Relaxed structures from a DFT study of Au on W's site at the coherent twin boundary on (112) in W (Im-3m)

They can include metastable forms and reference structures, such as a clean host or a free molecule. Learned potentials proposed many of the starting structures, and made any amorphous part.

A guest at one site (AuW167), relaxed in r2SCAN with the slip held:
168
Lattice="0 -8.9631 0 8.2331 4.4815 0 0 0 36.4246" pbc="T T T"
W 0.91 -6.722 1.208
W 3.656 -6.722 1.209
W 0.911 -2.241 1.209
W 3.653 -2.241 1.208
W 6.401 -2.241 1.21
W 6.401 2.241 1.212
W 0.002 -4.481 2.504
W 2.746 -4.482 2.502
W 5.487 -4.481 2.503
W 0.002 -0.001 2.504
W 2.746 0 2.502
W 5.487 -0.001 2.503
W 1.838 -6.722 3.798
W 1.832 -2.241 3.799
W 4.579 -2.241 3.798
W 7.315 -2.241 3.786
W 4.576 2.241 3.81
W 7.319 2.241 3.798
W 0.923 -4.481 5.08
W 3.672 -4.485 5.085
W 6.416 -4.48 5.089
W 0.923 -0.001 5.08
W 3.672 0.003 5.085
W 6.416 -0.001 5.089
W 0.01 -6.722 6.345
W 2.735 -6.722 6.394
W 0.002 -2.241 6.387
W 2.746 -2.241 6.375
W 5.488 -2.241 6.392
W 5.505 2.241 6.396
W 4.582 -4.486 7.646
W 4.582 0.005 7.646
W 1.859 -4.467 7.655
W 7.34 -4.464 7.669
W 1.859 -0.015 7.655
W 7.34 -0.017 7.669
Au 0.815 -6.722 9.022
W 3.705 -6.722 9.022
W 0.913 -2.241 9.022
W 3.643 -2.241 9.022
W 6.27 -2.241 9.022
W 6.415 2.241 9.022
W 1.859 -4.467 10.39
W 4.582 -4.486 10.399
W 7.34 -4.464 10.376
W 1.859 -0.015 10.39
W 4.582 0.005 10.399
W 7.34 -0.017 10.376
W 5.505 2.241 11.649
W 0.01 -6.722 11.699
W 2.735 -6.722 11.651
W 0.002 -2.241 11.658
W 2.746 -2.241 11.67
W 5.488 -2.241 11.653
W 0.923 -4.481 12.965
W 3.672 -4.485 12.96
W 6.416 -4.48 12.955
W 0.923 -0.001 12.965
W 3.672 0.003 12.96
W 6.416 -0.001 12.955
W 1.838 -6.722 14.247
W 1.832 -2.241 14.245
W 4.579 -2.241 14.246
W 4.576 2.241 14.234
W 7.319 2.241 14.247
W 7.315 -2.241 14.258
W 0.002 -4.481 15.54
W 2.746 -4.482 15.543
W 5.487 -4.481 15.542
W 0.002 -0.001 15.54
W 2.746 0 15.543
W 5.487 -0.001 15.542
W 0.91 -6.722 16.837
W 3.656 -6.722 16.835
W 0.911 -2.241 16.836
W 3.653 -2.241 16.836
W 6.401 -2.241 16.835
W 6.401 2.241 16.833
W 1.824 -4.482 18.129
W 4.57 -4.481 18.129
W 7.312 -4.482 18.132
W 1.824 0.001 18.129
W 4.57 -0.001 18.129
W 7.312 0.001 18.132
W 2.739 -6.722 19.424
W 2.738 -2.241 19.425
W 5.481 -2.241 19.424
W 8.227 -2.241 19.424
W 5.482 2.241 19.425
W 8.227 2.241 19.424
W 0.907 -4.482 20.72
W 3.651 -4.482 20.72
W 6.396 -4.482 20.719
W 0.907 0 20.72
W 3.651 0 20.72
W 6.396 0.001 20.719
W 1.82 -6.722 22.016
W 1.82 -2.241 22.016
W 4.565 -2.241 22.015
W 7.309 -2.241 22.016
W 4.565 2.241 22.015
W 7.309 2.241 22.015
W 2.734 -4.481 23.302
W 5.478 -4.481 23.302
W 8.222 -4.481 23.302
W 2.734 0 23.302
W 5.478 0 23.302
W 8.222 0 23.302
W 0.92 -6.722 24.601
W 3.664 -6.722 24.602
W 0.919 -2.241 24.601
W 3.664 -2.241 24.602
W 6.408 -2.241 24.602
W 6.408 2.241 24.602
W 1.831 -4.481 25.865
W 4.575 -4.482 25.864
W 7.32 -4.481 25.865
W 1.831 0 25.865
W 4.575 0 25.864
W 7.32 0 25.865
W 0.031 -6.722 27.235
W 2.777 -6.722 27.235
W 0.032 -2.241 27.235
W 2.777 -2.241 27.235
W 5.521 -2.241 27.235
W 5.52 2.241 27.235
W 1.831 -4.481 28.604
W 4.575 -4.482 28.605
W 7.32 -4.481 28.605
W 1.831 0 28.604
W 4.575 0 28.605
W 7.32 0 28.605
W 0.92 -6.722 29.868
W 3.664 -6.722 29.868
W 0.919 -2.241 29.868
W 3.664 -2.241 29.867
W 6.408 -2.241 29.867
W 6.408 2.241 29.867
W 2.734 -4.481 31.167
W 5.478 -4.481 31.167
W 8.222 -4.481 31.167
W 2.734 0 31.167
W 5.478 0 31.167
W 8.222 0 31.167
W 1.82 -6.722 32.453
W 1.82 -2.241 32.454
W 4.565 -2.241 32.454
W 7.309 -2.241 32.453
W 4.565 2.241 32.454
W 7.309 2.241 32.454
W 0.907 -4.482 33.75
W 3.651 -4.482 33.75
W 6.396 -4.482 33.75
W 0.907 0 33.75
W 3.651 0 33.75
W 6.396 0.001 33.75
W 2.739 -6.722 35.045
W 2.738 -2.241 35.045
W 5.481 -2.241 35.045
W 8.227 -2.241 35.045
W 5.482 2.241 35.044
W 8.227 2.241 35.045
W 1.824 -4.482 36.34
W 4.57 -4.481 36.34
W 7.312 -4.482 36.337
W 1.824 0.001 36.34
W 4.57 -0.001 36.34
W 7.312 0.001 36.337

A guest at one site (AuW167), relaxed in r2SCAN with the slip held:
168
Lattice="0 -8.9631 0 8.2331 4.4815 0 0 0 36.4246" pbc="T T T"
W 0.913 -6.721 1.21
W 3.658 -6.723 1.21
W 0.913 -2.242 1.21
W 3.658 -2.24 1.21
W 6.402 -2.242 1.209
W 6.402 2.242 1.209
W -0.001 -4.482 2.504
W 2.747 -4.482 2.505
W 5.494 -4.482 2.503
W 0 0 2.498
W 2.75 0 2.5
W 5.485 0 2.516
W 1.838 -6.721 3.797
W 1.838 -2.243 3.797
W 4.588 -2.235 3.8
W 7.325 -2.236 3.799
W 4.588 2.235 3.8
W 7.325 2.236 3.799
W 0.911 0 5.039
W 0.928 -4.482 5.087
W 3.685 -4.482 5.07
W 6.415 -4.482 5.093
W 3.652 0 5.115
W 6.437 0 5.099
W 0.024 -6.753 6.407
W 2.774 -6.692 6.376
W 2.774 -2.271 6.376
W 0.024 -2.21 6.407
W 5.505 -2.237 6.383
W 5.505 2.237 6.383
W 1.852 -4.482 7.634
W 4.657 0 7.649
W 4.588 -4.482 7.665
W 7.285 -4.482 7.667
Au 1.869 0 7.658
W 7.362 0 7.666
W 3.652 -6.743 8.994
W 3.652 -2.22 8.994
W 6.39 -2.239 9.036
W 6.39 2.239 9.036
W 0.869 -6.697 9.055
W 0.869 -2.266 9.055
W 1.826 -4.482 10.384
W 4.562 -4.482 10.386
W 7.318 -4.482 10.408
W 1.829 0 10.374
W 4.583 0 10.398
W 7.309 0 10.404
W 2.739 -6.73 11.659
W 2.739 -2.233 11.659
W 5.479 -2.241 11.662
W 8.229 -2.24 11.653
W 5.479 2.241 11.662
W 8.229 2.24 11.653
W 0.921 -4.482 12.956
W 3.659 -4.482 12.954
W 6.404 -4.482 12.96
W 0.915 0 12.955
W 3.659 0 12.952
W 6.407 0 12.962
W 1.832 -6.722 14.243
W 1.832 -2.241 14.243
W 4.575 -2.242 14.245
W 7.32 -2.24 14.245
W 4.575 2.242 14.245
W 7.32 2.24 14.245
W 0.001 -4.482 15.541
W 2.744 -4.482 15.538
W 5.488 -4.482 15.541
W 0.001 0 15.54
W 2.744 0 15.539
W 5.488 0 15.54
W 0.915 -6.722 16.834
W 3.658 -6.723 16.834
W 0.915 -2.241 16.834
W 3.658 -2.24 16.834
W 6.404 -2.241 16.834
W 6.404 2.241 16.834
W 1.83 -4.482 18.13
W 4.574 -4.482 18.128
W 7.318 -4.482 18.128
W 1.83 0 18.128
W 4.574 0 18.129
W 7.318 0 18.128
W 0 -6.723 19.423
W 2.745 -6.723 19.423
W 0 -2.241 19.423
W 2.745 -2.24 19.423
W 5.489 -2.241 19.424
W 5.489 2.241 19.424
W 0.914 -4.482 20.718
W 3.658 -4.482 20.719
W 6.403 -4.482 20.719
W 0.914 0 20.719
W 3.658 0 20.719
W 6.403 0 20.719
W 1.827 -6.722 22.015
W 1.827 -2.241 22.015
W 4.572 -2.241 22.014
W 7.316 -2.241 22.015
W 4.572 2.241 22.014
W 7.316 2.241 22.015
W 2.74 -4.482 23.301
W 5.484 -4.482 23.301
W 8.229 -4.482 23.301
W 2.74 0 23.301
W 5.485 0 23.301
W 8.229 0 23.301
W 0.924 -6.722 24.601
W 3.668 -6.723 24.601
W 0.924 -2.241 24.601
W 3.668 -2.24 24.601
W 6.412 -2.24 24.601
W 6.412 2.24 24.601
W 1.836 -4.482 25.866
W 4.579 -4.482 25.864
W 7.322 -4.482 25.864
W 1.834 0 25.865
W 4.579 0 25.865
W 7.323 0 25.865
W 0.022 -6.723 27.234
W 2.767 -6.722 27.234
W 0.022 -2.24 27.234
W 2.767 -2.241 27.234
W 5.512 -2.241 27.234
W 5.512 2.241 27.234
W 1.819 -4.482 28.606
W 4.564 -4.482 28.604
W 7.309 -4.482 28.604
W 1.82 0 28.605
W 4.563 0 28.605
W 7.308 0 28.606
W 0.91 -6.722 29.868
W 3.655 -6.722 29.867
W 0.91 -2.241 29.868
W 3.655 -2.241 29.867
W 6.399 -2.24 29.867
W 6.399 2.24 29.867
W 2.726 -4.482 31.167
W 5.471 -4.482 31.167
W 8.215 -4.482 31.168
W 2.726 0 31.168
W 5.47 0 31.168
W 8.215 0 31.168
W 1.815 -6.722 32.454
W 1.815 -2.241 32.454
W 4.559 -2.241 32.454
W 7.304 -2.241 32.454
W 4.559 2.241 32.454
W 7.304 2.241 32.454
W 3.647 -4.482 33.75
W 6.392 0 33.75
W 0.903 -4.482 33.751
W 6.392 -4.482 33.751
W 0.904 0 33.751
W 3.648 0 33.751
W 2.736 -6.723 35.046
W 2.736 -2.24 35.046
W 5.481 -2.241 35.045
W 8.224 -2.24 35.043
W 5.481 2.241 35.045
W 8.224 2.24 35.043
W 1.824 -4.482 36.338
W 4.566 -4.482 36.34
W 7.313 -4.482 36.339
W 1.824 0 36.341
W 4.57 0 36.341
W 7.311 0 36.342

A guest at one site (AuW167), relaxed in r2SCAN with the slip held:
168
Lattice="0 -8.9631 0 8.2331 4.4815 0 0 0 36.4246" pbc="T T T"
W 0.919 -6.722 1.204
W 3.656 -6.722 1.216
W 0.917 -2.241 1.208
W 3.663 -2.241 1.206
W 6.402 -2.241 1.202
W 6.403 2.241 1.207
W 0.005 -4.48 2.498
W 2.755 -4.486 2.499
W 5.491 -4.484 2.5
W 0.005 -0.002 2.498
W 2.755 0.004 2.499
W 5.491 0.003 2.5
W 1.822 -6.722 3.815
W 1.845 -2.241 3.786
W 4.578 -2.241 3.803
W 7.312 -2.241 3.76
W 4.599 2.241 3.807
W 7.319 2.241 3.795
W 3.673 -4.486 5.081
W 6.431 -4.46 5.102
W 0.94 -4.44 5.062
W 0.94 -0.041 5.062
W 3.673 0.004 5.081
W 6.431 -0.022 5.102
Au 0.039 -6.722 6.404
W 2.802 -6.722 6.374
W 2.728 -2.241 6.398
W 5.445 -2.241 6.391
W 5.502 2.241 6.393
W 8.223 2.241 6.386
W 1.804 -4.507 7.627
W 1.804 0.025 7.627
W 4.574 -4.479 7.656
W 7.293 -4.508 7.69
W 4.574 -0.002 7.656
W 7.293 0.026 7.69
W 3.654 -6.722 9.025
W 0.9 -2.241 9.022
W 3.627 -2.241 9.018
W 6.375 -2.241 9.028
W 6.378 2.241 9.043
W 0.922 -6.722 9.067
W 1.838 -4.488 10.382
W 4.576 -4.483 10.398
W 7.322 -4.487 10.402
W 1.838 0.006 10.382
W 4.576 0.002 10.398
W 7.322 0.005 10.402
W 2.744 -6.722 11.668
W 0.002 -2.241 11.656
W 2.74 -2.241 11.66
W 5.488 -2.241 11.655
W 8.229 -2.241 11.657
W 5.485 2.241 11.669
W 0.924 -4.482 12.959
W 3.667 -4.479 12.956
W 6.413 -4.481 12.96
W 0.924 0 12.959
W 3.667 -0.002 12.956
W 6.413 0 12.96
W 1.835 -6.722 14.244
W 1.835 -2.241 14.245
W 4.579 -2.241 14.245
W 7.323 -2.241 14.247
W 4.58 2.241 14.25
W 7.325 2.241 14.247
W 0.003 -4.482 15.541
W 2.747 -4.48 15.541
W 5.491 -4.481 15.541
W 0.003 0 15.541
W 2.747 -0.001 15.541
W 5.491 0 15.541
W 0.916 -6.722 16.836
W 3.66 -6.722 16.836
W 0.915 -2.241 16.835
W 3.66 -2.241 16.835
W 6.404 -2.241 16.836
W 6.405 2.241 16.836
W 1.829 -4.482 18.13
W 4.574 -4.482 18.13
W 7.317 -4.481 18.13
W 1.829 0 18.13
W 4.574 0.001 18.13
W 7.317 0 18.13
W 2.743 -6.722 19.425
W 2.743 -2.241 19.424
W 5.487 -2.241 19.425
W 8.232 -2.241 19.425
W 5.487 2.241 19.425
W 8.231 2.241 19.425
W 0.911 -4.481 20.719
W 3.655 -4.482 20.719
W 6.4 -4.481 20.72
W 0.911 0 20.719
W 3.655 0 20.719
W 6.4 0 20.72
W 1.824 -6.722 22.015
W 1.824 -2.241 22.015
W 4.568 -2.241 22.015
W 7.313 -2.241 22.015
W 4.568 2.241 22.015
W 7.312 2.241 22.015
W 2.735 -4.481 23.301
W 5.48 -4.481 23.301
W 8.224 -4.482 23.301
W 2.735 0 23.301
W 5.48 0 23.301
W 8.224 0 23.301
W 0.918 -6.722 24.601
W 3.662 -6.722 24.601
W 0.918 -2.241 24.601
W 3.662 -2.241 24.601
W 6.406 -2.241 24.601
W 6.407 2.241 24.601
W 1.827 -4.481 25.865
W 4.571 -4.482 25.865
W 7.316 -4.481 25.865
W 1.827 0 25.865
W 4.571 0 25.865
W 7.316 0 25.865
W 0.016 -6.722 27.233
W 2.76 -6.722 27.234
W 0.017 -2.241 27.235
W 2.761 -2.241 27.234
W 5.506 -2.241 27.235
W 5.505 2.241 27.234
W 1.824 -4.482 28.604
W 4.569 -4.482 28.603
W 7.313 -4.482 28.604
W 1.824 0 28.604
W 4.569 0 28.603
W 7.313 0 28.604
W 0.916 -6.722 29.867
W 3.66 -6.722 29.867
W 0.916 -2.241 29.867
W 3.66 -2.241 29.867
W 6.404 -2.241 29.866
W 6.404 2.241 29.867
W 2.734 -4.482 31.166
W 5.478 -4.482 31.166
W 8.222 -4.482 31.166
W 2.734 0 31.166
W 5.478 0.001 31.166
W 8.222 0 31.166
W 1.823 -6.722 32.453
W 1.822 -2.241 32.453
W 4.567 -2.241 32.454
W 7.312 -2.241 32.454
W 4.567 2.241 32.453
W 7.311 2.241 32.453
W 0.912 -4.482 33.749
W 3.656 -4.481 33.749
W 6.4 -4.483 33.747
W 0.912 0 33.749
W 3.656 -0.001 33.749
W 6.4 0.002 33.747
W 2.745 -6.722 35.045
W -0.001 -2.241 35.042
W 2.742 -2.241 35.044
W 5.489 -2.241 35.043
W 8.231 -2.241 35.044
W 5.488 2.241 35.045
W 1.832 -4.482 36.337
W 4.576 -4.479 36.336
W 7.32 -4.482 36.337
W 1.832 0.001 36.337
W 4.576 -0.002 36.336
W 7.32 0.001 36.337

A guest at one site (AuW167), relaxed in r2SCAN with the slip held:
168
Lattice="0 -8.9631 0 8.2331 4.4815 0 0 0 36.4246" pbc="T T T"
Au 0.917 -6.722 1.211
W 3.712 -6.722 1.21
W 0.917 -2.241 1.212
W 3.657 -2.241 1.217
W 6.356 -2.241 1.213
W 6.409 2.241 1.206
W 2.731 -4.505 2.494
W 5.493 -4.481 2.511
W 2.731 0.023 2.494
W 5.493 -0.001 2.511
W 8.219 0.041 2.529
W 8.219 4.441 2.529
W 1.842 -2.241 3.809
W 4.563 -2.241 3.796
W 7.342 -2.241 3.781
W 4.583 2.241 3.808
W 7.318 2.241 3.817
W 1.852 -6.722 3.851
W 0.924 -4.48 5.096
W 3.672 -4.477 5.095
W 6.408 -4.477 5.096
W 0.924 -0.001 5.096
W 3.672 -0.005 5.095
W 6.408 -0.005 5.096
W 2.743 -6.722 6.406
W 2.744 -2.241 6.391
W 5.495 -2.241 6.379
W 8.227 -2.241 6.397
W 5.484 2.241 6.392
W 8.231 2.241 6.391
W 1.832 -4.479 7.654
W 4.575 -4.482 7.657
W 7.32 -4.482 7.658
W 1.832 -0.003 7.654
W 4.575 0 7.657
W 7.32 0.001 7.658
W 0.899 -6.722 9.028
W 3.643 -6.722 9.019
W 0.903 -2.241 9.027
W 3.646 -2.241 9.025
W 6.389 -2.241 9.024
W 6.392 2.241 9.024
W 1.836 -4.481 10.395
W 4.582 -4.481 10.394
W 7.324 -4.48 10.396
W 1.836 0 10.395
W 4.582 -0.001 10.394
W 7.324 -0.001 10.396
W 2.744 -6.722 11.658
W 2.744 -2.241 11.658
W 5.488 -2.241 11.658
W 8.232 -2.241 11.659
W 5.488 2.241 11.657
W 8.232 2.241 11.658
W 0.926 -4.482 12.957
W 3.67 -4.482 12.958
W 6.414 -4.482 12.958
W 0.926 0 12.957
W 3.67 0 12.958
W 6.414 0 12.958
W 1.836 -6.722 14.244
W 1.836 -2.241 14.244
W 4.58 -2.241 14.244
W 7.324 -2.241 14.244
W 4.58 2.241 14.244
W 7.324 2.241 14.244
W 0.003 -4.482 15.54
W 2.748 -4.482 15.54
W 5.492 -4.482 15.54
W 0.003 0 15.54
W 2.748 0 15.54
W 5.492 0 15.54
W 0.916 -6.722 16.834
W 3.66 -6.722 16.834
W 0.915 -2.241 16.834
W 3.66 -2.241 16.835
W 6.404 -2.241 16.834
W 6.404 2.241 16.834
W 1.829 -4.482 18.128
W 4.573 -4.482 18.128
W 7.318 -4.482 18.128
W 1.829 0 18.128
W 4.573 0 18.128
W 7.318 0 18.128
W 2.743 -6.722 19.423
W 2.743 -2.241 19.423
W 5.487 -2.241 19.423
W 8.231 -2.241 19.423
W 5.487 2.241 19.423
W 8.231 2.241 19.423
W 0.911 -4.481 20.718
W 3.655 -4.481 20.717
W 6.399 -4.482 20.717
W 0.911 0 20.718
W 3.655 0 20.717
W 6.399 0 20.717
W 1.823 -6.722 22.013
W 1.823 -2.241 22.013
W 4.567 -2.241 22.013
W 7.311 -2.241 22.013
W 4.567 2.241 22.013
W 7.311 2.241 22.013
W 2.734 -4.482 23.299
W 5.478 -4.482 23.299
W 8.223 -4.481 23.299
W 2.734 0 23.299
W 5.478 0 23.299
W 8.223 0 23.299
W 0.916 -6.722 24.599
W 3.66 -6.722 24.599
W 0.916 -2.241 24.599
W 3.661 -2.241 24.599
W 6.405 -2.241 24.599
W 6.405 2.241 24.599
W 1.825 -4.482 25.863
W 4.57 -4.482 25.862
W 7.313 -4.481 25.862
W 1.825 0.001 25.863
W 4.57 0 25.862
W 7.313 0 25.862
W 0.015 -6.722 27.235
W 2.759 -6.722 27.232
W 0.013 -2.241 27.232
W 2.758 -2.241 27.233
W 5.503 -2.241 27.233
W 5.502 2.241 27.231
W 1.824 -4.481 28.603
W 4.568 -4.481 28.602
W 7.313 -4.484 28.599
W 1.824 -0.001 28.603
W 4.568 0 28.602
W 7.313 0.002 28.599
W 0.916 -6.722 29.865
W 3.662 -6.722 29.866
W 0.916 -2.241 29.866
W 3.658 -2.241 29.865
W 6.405 -2.241 29.866
W 6.405 2.241 29.868
W 2.736 -4.482 31.165
W 5.479 -4.48 31.163
W 8.225 -4.482 31.166
W 2.736 0.001 31.165
W 5.479 -0.002 31.163
W 8.225 0.001 31.166
W 1.826 -6.722 32.448
W 7.31 -2.241 32.442
W 1.824 -2.241 32.453
W 4.569 -2.241 32.452
W 4.561 2.241 32.463
W 7.31 2.241 32.452
W 0.912 -4.479 33.744
W 3.662 -4.486 33.746
W 6.398 -4.486 33.746
W 0.912 -0.002 33.744
W 3.662 0.005 33.746
W 6.398 0.005 33.746
W 2.75 -2.241 35.032
W 5.484 -2.241 35.043
W 8.217 -2.241 34.998
W 8.227 2.241 35.041
W 2.725 -6.722 35.07
W 5.507 2.241 35.053
W 4.574 -4.482 36.336
W 1.849 -4.441 36.318
W 1.849 -0.041 36.318
W 4.574 0.001 36.336
W 7.339 -4.458 36.353
W 7.339 -0.023 36.353

A guest at one site (AuW167), relaxed in r2SCAN with the slip held:
168
Lattice="0 -8.9631 0 8.2331 4.4815 0 0 0 36.4246" pbc="T T T"
W 0.896 -6.68 1.234
W 3.641 -6.746 1.198
W 0.896 -2.283 1.234
W 3.641 -2.218 1.198
W 6.405 -2.242 1.216
W 6.405 2.242 1.216
W 2.752 -4.482 2.511
W 5.475 -4.482 2.499
W 0.021 0 2.482
W 5.495 0 2.509
W 8.229 0 2.521
W 2.759 0 2.556
W 1.836 -6.721 3.81
W 1.836 -2.242 3.81
W 4.582 -2.245 3.807
W 7.319 -2.245 3.808
W 4.582 2.245 3.807
W 7.319 2.245 3.808
W 0.924 -4.482 5.091
W 3.671 -4.482 5.093
W 6.42 -4.482 5.082
W 0.92 0 5.095
W 3.674 0 5.102
W 6.411 0 5.092
W 2.741 -6.722 6.391
W 2.741 -2.241 6.391
W 5.487 -2.239 6.395
W 8.229 -2.241 6.392
W 5.487 2.239 6.395
W 8.229 2.241 6.392
W 1.836 -4.482 7.656
W 4.578 -4.482 7.652
W 7.321 -4.482 7.654
W 1.832 0 7.653
W 4.577 0 7.657
W 7.328 0 7.655
W 0.903 -6.723 9.024
W 3.647 -6.721 9.027
W 0.903 -2.24 9.024
W 3.647 -2.242 9.027
W 6.39 -2.24 9.023
W 6.39 2.24 9.023
W 1.836 -4.482 10.395
W 4.582 -4.482 10.394
W 7.326 -4.482 10.394
W 1.838 0 10.394
W 4.582 0 10.396
W 7.325 0 10.393
W 0 -6.723 11.657
W 2.745 -6.722 11.658
W 0 -2.241 11.657
W 2.745 -2.241 11.658
W 5.489 -2.242 11.659
W 5.489 2.242 11.659
W 0.927 -4.482 12.958
W 3.671 -4.482 12.958
W 6.416 -4.482 12.958
W 0.927 0 12.957
W 3.671 0 12.958
W 6.416 0 12.958
W 1.837 -6.722 14.244
W 1.837 -2.241 14.244
W 4.582 -2.241 14.244
W 7.326 -2.241 14.244
W 4.582 2.241 14.244
W 7.326 2.241 14.244
W 0.005 -4.482 15.54
W 2.749 -4.482 15.54
W 5.493 -4.482 15.54
W 0.004 0 15.54
W 2.749 0 15.539
W 5.493 0 15.54
W 0.916 -6.722 16.834
W 3.661 -6.722 16.834
W 0.916 -2.241 16.834
W 3.661 -2.241 16.834
W 6.405 -2.241 16.834
W 6.405 2.241 16.834
W 1.83 -4.482 18.128
W 4.574 -4.482 18.128
W 7.318 -4.482 18.129
W 1.83 0 18.128
W 4.574 0 18.128
W 7.318 0 18.129
W 2.743 -6.722 19.423
W 2.743 -2.241 19.423
W 5.487 -2.241 19.423
W 8.231 -2.241 19.423
W 5.487 2.241 19.423
W 8.231 2.241 19.423
W 0.91 -4.482 20.717
W 3.655 -4.482 20.717
W 6.399 -4.482 20.717
W 0.911 0 20.718
W 3.655 0 20.717
W 6.399 0 20.717
W 1.822 -6.722 22.013
W 1.822 -2.241 22.013
W 4.566 -2.241 22.013
W 7.311 -2.241 22.013
W 4.566 2.241 22.013
W 7.311 2.241 22.013
W 2.733 -4.482 23.299
W 5.477 -4.482 23.299
W 8.221 -4.482 23.299
W 2.733 0 23.3
W 5.477 0 23.299
W 8.221 0 23.299
W 0.914 -6.722 24.599
W 3.659 -6.723 24.6
W 0.914 -2.241 24.599
W 3.659 -2.241 24.6
W 6.403 -2.24 24.598
W 6.403 2.24 24.598
W 1.823 -4.482 25.862
W 4.567 -4.482 25.864
W 7.31 -4.482 25.861
W 1.821 0 25.863
W 4.566 0 25.863
W 7.31 0 25.863
W 0.012 -6.721 27.23
W 2.757 -6.723 27.233
W 0.012 -2.242 27.23
W 2.757 -2.24 27.233
W 5.502 -2.241 27.234
W 5.502 2.241 27.234
W 1.823 -4.482 28.601
W 4.565 -4.482 28.602
W 7.315 -4.482 28.6
W 1.827 0 28.604
W 4.572 0 28.603
W 7.315 0 28.605
W 0.919 -6.722 29.866
W 3.663 -6.722 29.865
W 0.919 -2.241 29.866
W 3.663 -2.241 29.865
W 6.405 -2.243 29.862
W 6.405 2.243 29.862
W 2.735 -4.482 31.166
W 5.482 -4.482 31.165
W 8.218 -4.482 31.155
W 2.739 0 31.162
W 5.472 0 31.175
W 8.221 0 31.164
W 1.824 -6.721 32.447
W 1.824 -2.242 32.447
W 4.573 -2.237 32.449
W 7.311 -2.237 32.45
W 4.573 2.237 32.449
W 7.311 2.237 32.45
W 0.907 -4.482 33.746
W 3.663 -4.482 33.736
W 6.397 -4.482 33.748
W 0.9 0 33.701
W 3.638 0 33.775
W 6.417 0 33.758
W 2.763 -6.68 35.023
W 2.763 -2.283 35.023
W 5.488 -2.24 35.041
W 5.488 2.24 35.041
W 0.019 -6.746 35.059
W 0.019 -2.218 35.059
W 1.83 -4.482 36.341
W 4.569 -4.482 36.346
W 7.268 -4.482 36.342
Au 1.83 0 36.341
W 4.624 0 36.34
W 7.323 0 36.336
